Relaxed structures from a DFT study of C2H4 adsorbed on Mo(110), with half a layer of O in threefold hollows (2×1)

They can include metastable forms and reference structures, such as a clean host or a free molecule. Learned potentials proposed many of the starting structures, and made any amorphous part.

A slab (C2H4Mo64O8), relaxed in r2SCAN+rVV10 with the first 32 atoms held:
78
Lattice="10.8912 0 0 -3.6304 10.2683 0 0 0 29" pbc="T T F"
Mo 0.908 1.284 5
Mo 3.63 1.284 5
Mo 6.353 1.284 5
Mo 9.076 1.284 5
Mo 0 3.851 5
Mo 2.723 3.851 5
Mo 5.446 3.851 5
Mo 8.168 3.851 5
Mo -0.908 6.418 5
Mo 1.815 6.418 5
Mo 4.538 6.418 5
Mo 7.261 6.418 5
Mo -1.815 8.985 5
Mo 0.908 8.985 5
Mo 3.63 8.985 5
Mo 6.353 8.985 5
Mo 0 0 7.223
Mo 2.723 0 7.223
Mo 5.446 0 7.223
Mo 8.168 0 7.223
Mo -0.908 2.567 7.223
Mo 1.815 2.567 7.223
Mo 4.538 2.567 7.223
Mo 7.261 2.567 7.223
Mo -1.815 5.134 7.223
Mo 0.908 5.134 7.223
Mo 3.63 5.134 7.223
Mo 6.353 5.134 7.223
Mo -2.723 7.701 7.223
Mo 0 7.701 7.223
Mo 2.723 7.701 7.223
Mo 5.446 7.701 7.223
Mo 3.631 1.271 9.409
Mo 9.086 1.292 9.441
Mo 2.724 3.848 9.41
Mo 1.815 6.424 9.415
Mo 7.268 6.414 9.448
Mo 0.906 8.989 9.408
Mo 6.344 8.984 9.432
Mo 0.916 1.284 9.488
Mo 6.33 1.272 9.461
Mo 5.43 3.845 9.491
Mo 0.013 3.856 9.493
Mo 8.163 3.851 9.452
Mo -0.881 6.425 9.473
Mo 4.529 6.406 9.483
Mo -1.804 8.982 9.481
Mo 3.615 8.988 9.484
Mo 10.813 0.034 11.649
Mo 7.333 2.475 11.63
Mo 5.522 7.646 11.644
Mo 8.101 7.78 11.626
Mo 4.604 10.258 11.649
Mo 5.381 0.073 11.658
Mo 1.882 2.492 11.662
Mo 9.91 2.643 11.704
Mo 4.476 2.654 11.663
Mo 0.955 5.073 11.658
Mo 8.947 5.083 11.724
Mo 3.57 5.199 11.661
Mo 6.412 5.195 11.728
Mo 0.049 7.6 11.662
Mo 2.656 7.777 11.672
Mo -0.847 10.198 11.669
O 1.336 0.862 12.797
O 5.841 1.686 12.81
O 0.542 3.44 12.821
O 4.958 4.266 12.824
O -0.41 6.005 12.823
O 4.071 6.837 12.801
O -1.361 8.567 12.798
O 3.204 9.406 12.794
C 8.572 3.585 13.564
C 7.921 4.929 13.663
H 7.841 2.784 13.793
H 6.867 4.88 13.972
H 9.444 3.424 14.2
H 8.432 5.679 14.265

A slab (C2H4Mo64O8), relaxed in r2SCAN+rVV10 with the first 32 atoms held:
78
Lattice="10.8912 0 0 -3.6304 10.2683 0 0 0 29" pbc="T T F"
Mo 0.908 1.284 5
Mo 3.63 1.284 5
Mo 6.353 1.284 5
Mo 9.076 1.284 5
Mo 0 3.851 5
Mo 2.723 3.851 5
Mo 5.446 3.851 5
Mo 8.168 3.851 5
Mo -0.908 6.418 5
Mo 1.815 6.418 5
Mo 4.538 6.418 5
Mo 7.261 6.418 5
Mo -1.815 8.985 5
Mo 0.908 8.985 5
Mo 3.63 8.985 5
Mo 6.353 8.985 5
Mo 0 0 7.223
Mo 2.723 0 7.223
Mo 5.446 0 7.223
Mo 8.168 0 7.223
Mo -0.908 2.567 7.223
Mo 1.815 2.567 7.223
Mo 4.538 2.567 7.223
Mo 7.261 2.567 7.223
Mo -1.815 5.134 7.223
Mo 0.908 5.134 7.223
Mo 3.63 5.134 7.223
Mo 6.353 5.134 7.223
Mo -2.723 7.701 7.223
Mo 0 7.701 7.223
Mo 2.723 7.701 7.223
Mo 5.446 7.701 7.223
Mo 3.618 1.304 9.447
Mo 9.052 1.283 9.412
Mo 2.71 3.868 9.449
Mo 8.152 3.863 9.416
Mo 7.244 6.434 9.422
Mo 0.884 9.001 9.424
Mo 6.336 9.01 9.421
Mo 0.904 1.285 9.473
Mo 6.335 1.293 9.491
Mo -0.015 3.852 9.467
Mo 5.435 3.866 9.498
Mo -0.91 6.418 9.481
Mo 1.808 6.419 9.451
Mo 4.55 6.436 9.477
Mo -1.822 8.995 9.479
Mo 3.62 8.988 9.482
Mo 5.335 0.082 11.638
Mo 10.774 0.078 11.623
Mo 9.86 2.649 11.595
Mo 8.977 5.222 11.621
Mo 2.608 7.807 11.614
Mo 8.063 7.782 11.618
Mo 1.785 2.533 11.677
Mo 7.283 2.529 11.675
Mo 4.429 2.691 11.714
Mo 0.927 5.136 11.733
Mo 6.371 5.116 11.679
Mo 5.451 7.648 11.679
Mo 0.01 7.682 11.691
Mo -0.889 10.249 11.698
Mo 4.556 10.232 11.695
Mo 3.482 5.124 11.753
O 1.291 0.89 12.812
O 6.743 0.905 12.811
O 0.339 3.434 12.803
O 5.967 3.488 12.834
O -0.53 6.072 12.825
O 5.027 6.067 12.847
O -1.427 8.624 12.803
O 4.026 8.604 12.806
C 3.247 3.782 13.672
C 2.512 5.072 13.724
H 2.604 2.928 13.921
H 1.467 4.988 14.037
H 4.167 3.736 14.25
H 3.001 5.88 14.265

A slab (C2H4Mo64O8), relaxed in r2SCAN+rVV10 with the first 32 atoms held:
78
Lattice="10.8912 0 0 -3.6304 10.2683 0 0 0 29" pbc="T T F"
Mo 0.908 1.284 5
Mo 3.63 1.284 5
Mo 6.353 1.284 5
Mo 9.076 1.284 5
Mo 0 3.851 5
Mo 2.723 3.851 5
Mo 5.446 3.851 5
Mo 8.168 3.851 5
Mo -0.908 6.418 5
Mo 1.815 6.418 5
Mo 4.538 6.418 5
Mo 7.261 6.418 5
Mo -1.815 8.985 5
Mo 0.908 8.985 5
Mo 3.63 8.985 5
Mo 6.353 8.985 5
Mo 0 0 7.223
Mo 2.723 0 7.223
Mo 5.446 0 7.223
Mo 8.168 0 7.223
Mo -0.908 2.567 7.223
Mo 1.815 2.567 7.223
Mo 4.538 2.567 7.223
Mo 7.261 2.567 7.223
Mo -1.815 5.134 7.223
Mo 0.908 5.134 7.223
Mo 3.63 5.134 7.223
Mo 6.353 5.134 7.223
Mo -2.723 7.701 7.223
Mo 0 7.701 7.223
Mo 2.723 7.701 7.223
Mo 5.446 7.701 7.223
Mo 3.607 1.283 9.412
Mo 9.064 1.304 9.447
Mo 2.707 3.863 9.416
Mo 8.156 3.868 9.449
Mo 1.799 6.435 9.422
Mo 0.89 9.01 9.421
Mo 6.33 9.001 9.424
Mo 0.889 1.293 9.491
Mo 6.35 1.286 9.473
Mo -0.01 3.866 9.498
Mo 5.431 3.852 9.466
Mo -0.895 6.437 9.477
Mo 4.536 6.419 9.481
Mo 7.254 6.419 9.451
Mo -1.826 8.988 9.482
Mo 3.623 8.996 9.479
Mo 5.329 0.078 11.623
Mo 10.781 0.083 11.638
Mo 4.414 2.65 11.595
Mo 3.533 5.222 11.621
Mo 2.617 7.783 11.618
Mo 8.054 7.808 11.614
Mo 1.837 2.529 11.675
Mo 7.231 2.533 11.677
Mo 9.875 2.692 11.715
Mo 0.925 5.117 11.679
Mo 6.374 5.137 11.733
Mo 0.006 7.648 11.679
Mo 5.456 7.682 11.691
Mo -0.889 10.232 11.695
Mo 4.557 10.249 11.698
Mo 8.928 5.125 11.752
O 1.298 0.905 12.811
O 6.737 0.891 12.812
O 5.786 3.433 12.803
O 0.523 3.489 12.834
O -0.418 6.068 12.847
O 4.916 6.072 12.824
O -1.419 8.605 12.806
O 4.02 8.624 12.803
C 8.697 3.788 13.674
C 7.957 5.076 13.723
H 8.058 2.931 13.926
H 6.911 4.989 14.032
H -1.273 3.749 14.252
H 8.442 5.886 14.264

A slab (Mo64O8), relaxed in r2SCAN+rVV10 with the first 32 atoms held:
72
Lattice="10.8912 0 0 -3.6304 10.2683 0 0 0 25" pbc="T T F"
Mo 0.908 1.284 5
Mo 3.63 1.284 5
Mo 6.353 1.284 5
Mo 9.076 1.284 5
Mo 0 3.851 5
Mo 2.723 3.851 5
Mo 5.446 3.851 5
Mo 8.168 3.851 5
Mo -0.908 6.418 5
Mo 1.815 6.418 5
Mo 4.538 6.418 5
Mo 7.261 6.418 5
Mo -1.815 8.985 5
Mo 0.908 8.985 5
Mo 3.63 8.985 5
Mo 6.353 8.985 5
Mo 0 0 7.223
Mo 2.723 0 7.223
Mo 5.446 0 7.223
Mo 8.168 0 7.223
Mo -0.908 2.567 7.223
Mo 1.815 2.567 7.223
Mo 4.538 2.567 7.223
Mo 7.261 2.567 7.223
Mo -1.815 5.134 7.223
Mo 0.908 5.134 7.223
Mo 3.63 5.134 7.223
Mo 6.353 5.134 7.223
Mo -2.723 7.701 7.223
Mo 0 7.701 7.223
Mo 2.723 7.701 7.223
Mo 5.446 7.701 7.223
Mo 3.631 1.284 9.423
Mo 9.076 1.284 9.434
Mo 2.723 3.85 9.423
Mo 8.168 3.85 9.436
Mo 1.815 6.418 9.423
Mo 7.261 6.418 9.434
Mo 0.907 8.985 9.423
Mo 6.353 8.985 9.436
Mo 0.921 1.282 9.484
Mo 6.34 1.285 9.484
Mo 0.014 3.849 9.485
Mo 5.431 3.852 9.486
Mo -0.894 6.416 9.484
Mo 4.524 6.419 9.484
Mo -1.801 8.983 9.485
Mo 3.616 8.986 9.486
Mo 10.817 0.041 11.644
Mo 7.335 2.525 11.643
Mo 9.912 2.604 11.647
Mo 6.424 5.098 11.648
Mo 9.002 5.175 11.644
Mo 5.519 7.659 11.643
Mo 8.097 7.739 11.647
Mo 4.609 10.231 11.648
Mo 5.383 0.07 11.677
Mo 1.877 2.496 11.678
Mo 4.476 2.639 11.678
Mo 0.969 5.063 11.678
Mo 3.568 5.204 11.677
Mo 0.062 7.63 11.678
Mo 2.661 7.773 11.678
Mo -0.846 10.197 11.678
O 1.347 0.869 12.8
O 5.913 1.697 12.8
O 0.438 3.437 12.802
O 5.008 4.264 12.803
O -0.468 6.003 12.801
O 4.098 6.831 12.8
O -1.377 8.571 12.802
O 3.193 9.399 12.803

A slab (C2H4Mo64O8), relaxed in rev-vdW-DF2 with the first 32 atoms held:
78
Lattice="10.9054 0 0 -3.6351 10.2817 0 0 0 29.0377" pbc="T T F"
Mo 0.909 1.286 5.007
Mo 3.635 1.286 5.007
Mo 6.361 1.286 5.007
Mo 9.088 1.286 5.007
Mo 0 3.856 5.007
Mo 2.727 3.856 5.007
Mo 5.453 3.856 5.007
Mo 8.179 3.856 5.007
Mo -0.909 6.426 5.007
Mo 1.817 6.426 5.007
Mo 4.544 6.426 5.007
Mo 7.27 6.426 5.007
Mo -1.817 8.997 5.007
Mo 0.909 8.997 5.007
Mo 3.635 8.997 5.007
Mo 6.361 8.997 5.007
Mo 0 0 7.232
Mo 2.727 0 7.232
Mo 5.453 0 7.232
Mo 8.179 0 7.232
Mo -0.909 2.57 7.232
Mo 1.817 2.57 7.232
Mo 4.544 2.57 7.232
Mo 7.27 2.57 7.232
Mo -1.817 5.141 7.232
Mo 0.909 5.141 7.232
Mo 3.635 5.141 7.232
Mo 6.361 5.141 7.232
Mo -2.727 7.711 7.232
Mo 0 7.711 7.232
Mo 2.727 7.711 7.232
Mo 5.453 7.711 7.232
Mo 3.635 1.274 9.419
Mo 2.728 3.854 9.419
Mo 1.818 6.433 9.424
Mo 0.906 9 9.417
Mo 6.354 8.996 9.444
Mo 0.917 1.286 9.502
Mo 6.339 1.275 9.471
Mo 9.096 1.292 9.455
Mo 5.439 3.85 9.502
Mo 0.013 3.861 9.503
Mo 8.176 3.858 9.462
Mo -0.882 6.432 9.485
Mo 4.537 6.415 9.498
Mo 7.278 6.421 9.461
Mo -1.806 8.994 9.493
Mo 3.621 9 9.497
Mo 7.337 2.488 11.645
Mo 8.112 7.788 11.637
Mo 10.829 0.046 11.667
Mo 5.391 0.072 11.669
Mo 1.884 2.501 11.674
Mo 9.925 2.643 11.714
Mo 4.485 2.655 11.673
Mo 0.956 5.08 11.67
Mo 8.967 5.098 11.739
Mo 3.576 5.207 11.674
Mo 6.421 5.188 11.736
Mo 0.047 7.615 11.673
Mo 5.526 7.662 11.662
Mo 2.661 7.784 11.683
Mo -0.85 10.213 11.68
Mo 4.611 10.254 11.659
O 1.353 0.867 12.823
O 5.844 1.688 12.832
O 0.545 3.445 12.844
O 4.953 4.272 12.847
O -0.402 6.017 12.848
O 4.073 6.848 12.826
O -1.361 8.578 12.819
O 3.191 9.418 12.818
C 8.576 3.582 13.579
C 7.926 4.928 13.68
H 7.839 2.774 13.806
H 6.867 4.883 14.002
H 9.451 3.415 14.224
H 8.448 5.687 14.278

A slab (C2H4Mo64O8), relaxed in vdW-DF2 with the first 32 atoms held:
78
Lattice="11.1831 0 0 -3.7277 10.5435 0 0 0 29.7772" pbc="T T F"
Mo 0.932 1.318 5.134
Mo 3.727 1.318 5.134
Mo 6.523 1.318 5.134
Mo 9.319 1.318 5.134
Mo 0 3.954 5.134
Mo 2.796 3.954 5.134
Mo 5.592 3.954 5.134
Mo 8.387 3.954 5.134
Mo -0.932 6.59 5.134
Mo 1.864 6.59 5.134
Mo 4.66 6.59 5.134
Mo 7.456 6.59 5.134
Mo -1.864 9.226 5.134
Mo 0.932 9.226 5.134
Mo 3.727 9.226 5.134
Mo 6.523 9.226 5.134
Mo 0 0 7.417
Mo 2.796 0 7.417
Mo 5.592 0 7.417
Mo 8.387 0 7.417
Mo -0.932 2.636 7.417
Mo 1.864 2.636 7.417
Mo 4.66 2.636 7.417
Mo 7.456 2.636 7.417
Mo -1.864 5.272 7.417
Mo 0.932 5.272 7.417
Mo 3.727 5.272 7.417
Mo 6.523 5.272 7.417
Mo -2.796 7.907 7.417
Mo 0 7.907 7.417
Mo 2.796 7.907 7.417
Mo 5.592 7.907 7.417
Mo 0.939 1.315 9.748
Mo 3.73 1.307 9.661
Mo 6.515 1.315 9.725
Mo 9.34 1.319 9.693
Mo 2.796 3.95 9.664
Mo 5.571 3.955 9.735
Mo 8.392 3.962 9.71
Mo -0.901 6.595 9.737
Mo 1.864 6.596 9.666
Mo 4.65 6.578 9.737
Mo 7.473 6.591 9.7
Mo -1.849 9.225 9.732
Mo 0.933 9.241 9.662
Mo 3.711 9.229 9.739
Mo 6.51 9.223 9.681
Mo 0.009 3.964 9.755
Mo 7.504 2.505 11.906
Mo 8.295 8.004 11.931
Mo 11.095 0.018 11.972
Mo 5.499 0.058 11.977
Mo 1.958 2.546 11.974
Mo 4.574 2.726 11.98
Mo 10.165 2.726 12.033
Mo 0.997 5.205 11.971
Mo 3.651 5.34 11.971
Mo 6.6 5.298 12.014
Mo 0.066 7.794 11.975
Mo 5.678 7.844 11.958
Mo 2.712 7.986 11.979
Mo -0.852 10.464 11.985
Mo 4.742 10.523 11.968
Mo 9.152 5.145 12.132
O 1.367 0.871 13.12
O 6.022 1.743 13.119
O 0.576 3.515 13.141
O 5.101 4.386 13.135
O -0.411 6.174 13.144
O 4.176 7.022 13.118
O -1.396 8.781 13.115
O 3.28 9.66 13.117
C 9.054 4.04 14.297
C 8.146 5.166 14.251
H 8.623 3.063 14.505
H 7.1 4.975 14.484
H -1.147 4.186 14.728
H 8.503 6.104 14.665

A slab (C2H4Mo64O8), relaxed in RPBE with the first 32 atoms held:
78
Lattice="10.9969 0 0 -3.6656 10.3679 0 0 0 29.2813" pbc="T T F"
Mo 0.917 1.297 5.048
Mo 3.665 1.297 5.048
Mo 6.415 1.297 5.048
Mo 9.164 1.297 5.048
Mo 0 3.888 5.048
Mo 2.749 3.888 5.048
Mo 5.499 3.888 5.048
Mo 8.247 3.888 5.048
Mo -0.917 6.48 5.048
Mo 1.833 6.48 5.048
Mo 4.582 6.48 5.048
Mo 7.331 6.48 5.048
Mo -1.833 9.072 5.048
Mo 0.917 9.072 5.048
Mo 3.665 9.072 5.048
Mo 6.415 9.072 5.048
Mo 0 0 7.293
Mo 2.749 0 7.293
Mo 5.499 0 7.293
Mo 8.247 0 7.293
Mo -0.917 2.592 7.293
Mo 1.833 2.592 7.293
Mo 4.582 2.592 7.293
Mo 7.331 2.592 7.293
Mo -1.833 5.184 7.293
Mo 0.917 5.184 7.293
Mo 3.665 5.184 7.293
Mo 6.415 5.184 7.293
Mo -2.749 7.776 7.293
Mo 0 7.776 7.293
Mo 2.749 7.776 7.293
Mo 5.499 7.776 7.293
Mo 3.666 1.284 9.498
Mo 9.175 1.303 9.535
Mo 2.75 3.886 9.5
Mo 8.247 3.891 9.548
Mo 1.833 6.487 9.505
Mo 7.342 6.476 9.543
Mo 0.914 9.078 9.497
Mo 6.407 9.071 9.523
Mo 0.924 1.297 9.583
Mo 6.395 1.288 9.556
Mo 0.012 3.895 9.587
Mo 5.482 3.883 9.581
Mo -0.888 6.486 9.569
Mo 4.575 6.468 9.577
Mo -1.82 9.069 9.571
Mo 3.65 9.075 9.576
Mo 7.395 2.499 11.735
Mo 8.178 7.858 11.729
Mo 10.92 0.038 11.758
Mo 5.437 0.074 11.765
Mo 1.898 2.515 11.769
Mo 4.523 2.681 11.769
Mo 10.007 2.674 11.82
Mo 0.962 5.122 11.765
Mo 6.479 5.229 11.833
Mo 3.61 5.255 11.768
Mo 0.045 7.672 11.769
Mo 5.572 7.722 11.753
Mo 2.688 7.855 11.778
Mo -0.861 10.295 11.775
Mo 4.65 10.342 11.753
Mo 9.031 5.116 11.864
O 1.358 0.865 12.927
O 5.892 1.707 12.935
O 4.105 6.911 12.93
O -1.37 8.645 12.923
O 3.219 9.503 12.923
O 0.564 3.47 12.951
O 4.991 4.312 12.951
O -0.392 6.068 12.956
C 8.682 3.648 13.758
C 7.998 4.979 13.836
H 7.978 2.816 13.97
H 6.94 4.918 14.144
H 9.57 3.519 14.389
H 8.501 5.757 14.422

A slab (Mo64O8), relaxed in vdW-DF2 with the first 32 atoms held:
72
Lattice="11.1831 0 0 -3.7277 10.5435 0 0 0 29.7772" pbc="T T F"
Mo 0.932 1.318 5.134
Mo 3.727 1.318 5.134
Mo 6.523 1.318 5.134
Mo 9.319 1.318 5.134
Mo 0 3.954 5.134
Mo 2.796 3.954 5.134
Mo 5.592 3.954 5.134
Mo 8.387 3.954 5.134
Mo -0.932 6.59 5.134
Mo 1.864 6.59 5.134
Mo 4.66 6.59 5.134
Mo 7.456 6.59 5.134
Mo -1.864 9.226 5.134
Mo 0.932 9.226 5.134
Mo 3.727 9.226 5.134
Mo 6.523 9.226 5.134
Mo 0 0 7.417
Mo 2.796 0 7.417
Mo 5.592 0 7.417
Mo 8.387 0 7.417
Mo -0.932 2.636 7.417
Mo 1.864 2.636 7.417
Mo 4.66 2.636 7.417
Mo 7.456 2.636 7.417
Mo -1.864 5.272 7.417
Mo 0.932 5.272 7.417
Mo 3.727 5.272 7.417
Mo 6.523 5.272 7.417
Mo -2.796 7.907 7.417
Mo 0 7.907 7.417
Mo 2.796 7.907 7.417
Mo 5.592 7.907 7.417
Mo 0.948 1.315 9.74
Mo 3.728 1.318 9.674
Mo 6.507 1.32 9.739
Mo 9.32 1.318 9.689
Mo 0.016 3.952 9.739
Mo 2.795 3.954 9.674
Mo 5.575 3.956 9.74
Mo 8.387 3.954 9.688
Mo -0.916 6.587 9.74
Mo 1.864 6.59 9.674
Mo 4.644 6.592 9.739
Mo 7.456 6.59 9.689
Mo -1.848 9.223 9.739
Mo 0.932 9.225 9.674
Mo 3.711 9.228 9.739
Mo 6.523 9.226 9.688
Mo 11.097 0.04 11.963
Mo 5.511 0.079 11.989
Mo 1.945 2.556 11.99
Mo 7.543 2.592 11.961
Mo 4.579 2.716 11.99
Mo 10.163 2.682 11.959
Mo 1.012 5.193 11.989
Mo 6.611 5.228 11.962
Mo 9.233 5.312 11.963
Mo 3.646 5.351 11.989
Mo 0.081 7.827 11.99
Mo 5.678 7.864 11.961
Mo 2.714 7.987 11.99
Mo 8.299 7.955 11.959
Mo -0.851 10.465 11.989
Mo 4.747 10.499 11.962
O 1.389 0.881 13.122
O 6.065 1.755 13.121
O 0.461 3.516 13.121
O 5.132 4.392 13.122
O -0.476 6.152 13.122
O 4.2 7.027 13.121
O -1.403 8.789 13.121
O 3.269 9.663 13.122
